Relaxed structures from a DFT study of NCHCHN adsorbed on Al/Ni-terminated NiAl(110)

They can include metastable forms and reference structures, such as a clean host or a free molecule. Learned potentials proposed many of the starting structures, and made any amorphous part.

A slab (Al32C2H2N2Ni32), relaxed in rev-vdW-DF2 with the first 32 atoms held:
70
Lattice="9.9787 0 0 -3.3262 9.408 0 0 0 22.5" pbc="T T F"
Ni 0 0 6
Al 2.495 0 6
Ni 4.989 0 6
Al 7.484 0 6
Al -0.832 2.352 6
Ni 1.663 2.352 6
Al 4.158 2.352 6
Ni 6.652 2.352 6
Ni -1.663 4.704 6
Al 0.832 4.704 6
Ni 3.326 4.704 6
Al 5.821 4.704 6
Al -2.495 7.056 6
Ni 0 7.056 6
Al 2.495 7.056 6
Ni 4.989 7.056 6
Al 0.832 1.176 8.037
Ni 3.326 1.176 8.037
Al 5.821 1.176 8.037
Ni 8.316 1.176 8.037
Ni 0 3.528 8.037
Al 2.495 3.528 8.037
Ni 4.989 3.528 8.037
Al 7.484 3.528 8.037
Al -0.832 5.88 8.037
Ni 1.663 5.88 8.037
Al 4.158 5.88 8.037
Ni 6.653 5.88 8.037
Ni -1.663 8.232 8.037
Al 0.832 8.232 8.037
Ni 3.326 8.232 8.037
Al 5.821 8.232 8.037
Al 7.484 0 10.033
Al -0.83 2.365 10.036
Ni 1.665 2.353 10.044
Ni 6.66 2.363 10.043
Ni 3.326 4.702 10.044
Al -2.494 7.055 10.031
Al 2.483 7.05 10.036
Ni 5.001 7.052 10.014
Ni -3.319 9.398 10.014
Ni 1.655 9.397 10.043
Al 2.493 0.002 10.06
Al 4.16 2.351 10.078
Al 0.813 4.717 10.062
Al 5.818 4.704 10.06
Ni 8.29 4.703 10.069
Ni -0.007 7.08 10.069
Ni 8.371 1.171 11.912
Ni 3.349 8.181 11.912
Ni 3.183 1.228 11.995
Ni -0.062 3.548 11.992
Ni 4.892 3.646 11.995
Ni 1.624 5.931 11.992
Ni 6.657 5.922 11.958
Ni -1.701 8.213 11.958
Al 5.878 1.136 12.106
Al 2.414 3.585 12.141
Al 0.783 1.19 12.161
Al -0.859 5.899 12.21
Al 4.129 5.921 12.161
Al 5.808 8.242 12.158
Al 7.46 3.54 12.341
Al 0.813 8.251 12.341
N 4.528 0.444 13.302
N 6.08 2.639 13.302
C 4.617 1.174 14.467
C 5.421 2.312 14.467
H 4.053 0.875 15.356
H 5.516 2.943 15.357

A slab (Al32C2H2N2Ni32), relaxed in rev-vdW-DF2 with the first 32 atoms held:
70
Lattice="9.9787 0 0 -3.3262 9.408 0 0 0 22.5" pbc="T T F"
Ni 0 0 6
Al 2.495 0 6
Ni 4.989 0 6
Al 7.484 0 6
Al -0.832 2.352 6
Ni 1.663 2.352 6
Al 4.158 2.352 6
Ni 6.652 2.352 6
Ni -1.663 4.704 6
Al 0.832 4.704 6
Ni 3.326 4.704 6
Al 5.821 4.704 6
Al -2.495 7.056 6
Ni 0 7.056 6
Al 2.495 7.056 6
Ni 4.989 7.056 6
Al 0.832 1.176 8.037
Ni 3.326 1.176 8.037
Al 5.821 1.176 8.037
Ni 8.316 1.176 8.037
Ni 0 3.528 8.037
Al 2.495 3.528 8.037
Ni 4.989 3.528 8.037
Al 7.484 3.528 8.037
Al -0.832 5.88 8.037
Ni 1.663 5.88 8.037
Al 4.158 5.88 8.037
Ni 6.653 5.88 8.037
Ni -1.663 8.232 8.037
Al 0.832 8.232 8.037
Ni 3.326 8.232 8.037
Al 5.821 8.232 8.037
Al 2.494 0 10.025
Ni 1.672 2.346 10.013
Al -0.83 2.351 10.026
Al 0.832 4.722 10.022
Ni -3.318 9.402 10.013
Al 4.141 9.401 10.022
Ni 4.979 0.032 10.065
Al 4.162 2.36 10.072
Ni 6.649 2.359 10.077
Ni 3.347 4.703 10.072
Al 5.832 4.696 10.057
Ni 8.308 4.705 10.077
Ni 4.997 7.037 10.072
Ni -0.033 7.055 10.065
Al 2.467 7.076 10.055
Al 7.478 7.05 10.072
Ni 8.349 1.101 11.894
Ni 0.082 3.522 11.895
Ni 3.269 1.156 11.956
Ni 4.833 3.653 12.027
Ni 1.569 5.904 11.988
Ni 6.482 5.986 12.028
Ni -1.664 8.293 11.956
Ni 3.272 8.312 11.987
Al 4.005 5.988 12.131
Al 0.813 1.189 12.165
Al 7.658 3.405 12.21
Al 2.439 3.542 12.161
Al 0.792 8.259 12.209
Al 5.789 8.28 12.161
Al 5.784 1.212 12.295
Al -0.876 5.903 12.296
N 6.138 2.832 13.274
N 7.692 5.029 13.274
C 5.701 3.887 14.011
C 6.552 5.091 14.011
H 4.912 3.78 14.767
H 6.391 5.868 14.768

A slab (Al32C2H2N2Ni32), relaxed in rev-vdW-DF2 with the first 32 atoms held:
70
Lattice="9.9787 0 0 -3.3262 9.408 0 0 0 22.5" pbc="T T F"
Ni 0 0 6
Al 2.495 0 6
Ni 4.989 0 6
Al 7.484 0 6
Al -0.832 2.352 6
Ni 1.663 2.352 6
Al 4.158 2.352 6
Ni 6.652 2.352 6
Ni -1.663 4.704 6
Al 0.832 4.704 6
Ni 3.326 4.704 6
Al 5.821 4.704 6
Al -2.495 7.056 6
Ni 0 7.056 6
Al 2.495 7.056 6
Ni 4.989 7.056 6
Al 0.832 1.176 8.037
Ni 3.326 1.176 8.037
Al 5.821 1.176 8.037
Ni 8.316 1.176 8.037
Ni 0 3.528 8.037
Al 2.495 3.528 8.037
Ni 4.989 3.528 8.037
Al 7.484 3.528 8.037
Al -0.832 5.88 8.037
Ni 1.663 5.88 8.037
Al 4.158 5.88 8.037
Ni 6.653 5.88 8.037
Ni -1.663 8.232 8.037
Al 0.832 8.232 8.037
Ni 3.326 8.232 8.037
Al 5.821 8.232 8.037
Ni 0 0.007 10.019
Al 2.49 0.006 10.037
Al 4.155 2.334 10.021
Al -0.83 2.364 10.043
Ni 1.646 2.365 10.013
Ni -1.643 4.714 10.04
Al 2.489 7.035 10.036
Al -2.491 7.063 10.029
Ni 0.025 7.063 10.05
Ni 6.652 2.32 10.062
Al 0.854 4.717 10.076
Ni 3.366 4.709 10.073
Al 5.856 4.686 10.054
Ni 4.949 7.024 10.112
Ni 1.677 9.399 10.078
Al 4.155 9.39 10.075
Ni 3.266 1.226 11.921
Ni 8.358 1.198 11.95
Ni 5.006 3.429 11.95
Ni 0.015 3.523 11.983
Ni 1.682 5.914 12.047
Ni 6.759 5.889 11.958
Ni 3.318 8.13 12.025
Ni -1.669 8.231 11.969
Al 2.491 3.517 12.134
Al 5.862 8.23 12.115
Al 0.827 1.175 12.164
Al 7.507 3.519 12.174
Al -0.779 5.883 12.177
Al 0.743 8.312 12.166
Al 5.817 1.178 12.289
Al 4.377 5.703 12.256
N 3.18 6.621 13.283
N 2.184 9.058 13.348
C 2.724 7.08 14.495
C 2.243 8.365 14.548
H 2.74 6.416 15.366
H 1.853 8.824 15.46

A slab (Al32C2H2N2Ni32), relaxed in rev-vdW-DF2 with the first 32 atoms held:
70
Lattice="9.9787 0 0 -3.3262 9.408 0 0 0 22.5" pbc="T T F"
Ni 0 0 6
Al 2.495 0 6
Ni 4.989 0 6
Al 7.484 0 6
Al -0.832 2.352 6
Ni 1.663 2.352 6
Al 4.158 2.352 6
Ni 6.652 2.352 6
Ni -1.663 4.704 6
Al 0.832 4.704 6
Ni 3.326 4.704 6
Al 5.821 4.704 6
Al -2.495 7.056 6
Ni 0 7.056 6
Al 2.495 7.056 6
Ni 4.989 7.056 6
Al 0.832 1.176 8.037
Ni 3.326 1.176 8.037
Al 5.821 1.176 8.037
Ni 8.316 1.176 8.037
Ni 0 3.528 8.037
Al 2.495 3.528 8.037
Ni 4.989 3.528 8.037
Al 7.484 3.528 8.037
Al -0.832 5.88 8.037
Ni 1.663 5.88 8.037
Al 4.158 5.88 8.037
Ni 6.653 5.88 8.037
Ni -1.663 8.232 8.037
Al 0.832 8.232 8.037
Ni 3.326 8.232 8.037
Al 5.821 8.232 8.037
Al 2.488 0.001 10.05
Al -0.818 2.371 10.036
Al 4.164 2.351 10.05
Al 0.842 4.718 10.028
Ni 3.317 4.71 10.026
Al 5.824 4.698 10.05
Ni 0.009 7.05 10.026
Al 2.485 7.042 10.028
Al -2.498 7.062 10.05
Al 4.144 9.389 10.036
Ni 9.958 0.015 10.104
Ni 6.673 2.337 10.104
Ni 1.66 2.356 10.053
Ni -1.659 4.702 10.054
Ni 4.985 7.058 10.054
Ni 1.666 9.404 10.054
Ni 8.316 1.176 11.909
Ni 0.046 3.594 11.92
Ni 4.912 3.583 11.936
Ni -1.585 8.177 11.936
Ni 3.28 8.167 11.92
Ni 3.326 1.176 11.982
Ni 1.663 5.88 11.977
Ni 6.652 5.88 11.983
Al 0.884 1.141 12.249
Al 5.769 1.212 12.25
Al 2.478 3.529 12.188
Al 7.433 3.567 12.25
Al -0.825 5.864 12.188
Al 4.151 5.896 12.188
Al 0.849 8.231 12.188
Al 5.872 8.194 12.25
N 9.431 0.388 13.316
N 7.2 1.966 13.316
C 8.87 0.789 14.546
C 7.765 1.568 14.545
H 9.351 0.453 15.469
H 7.286 1.907 15.469
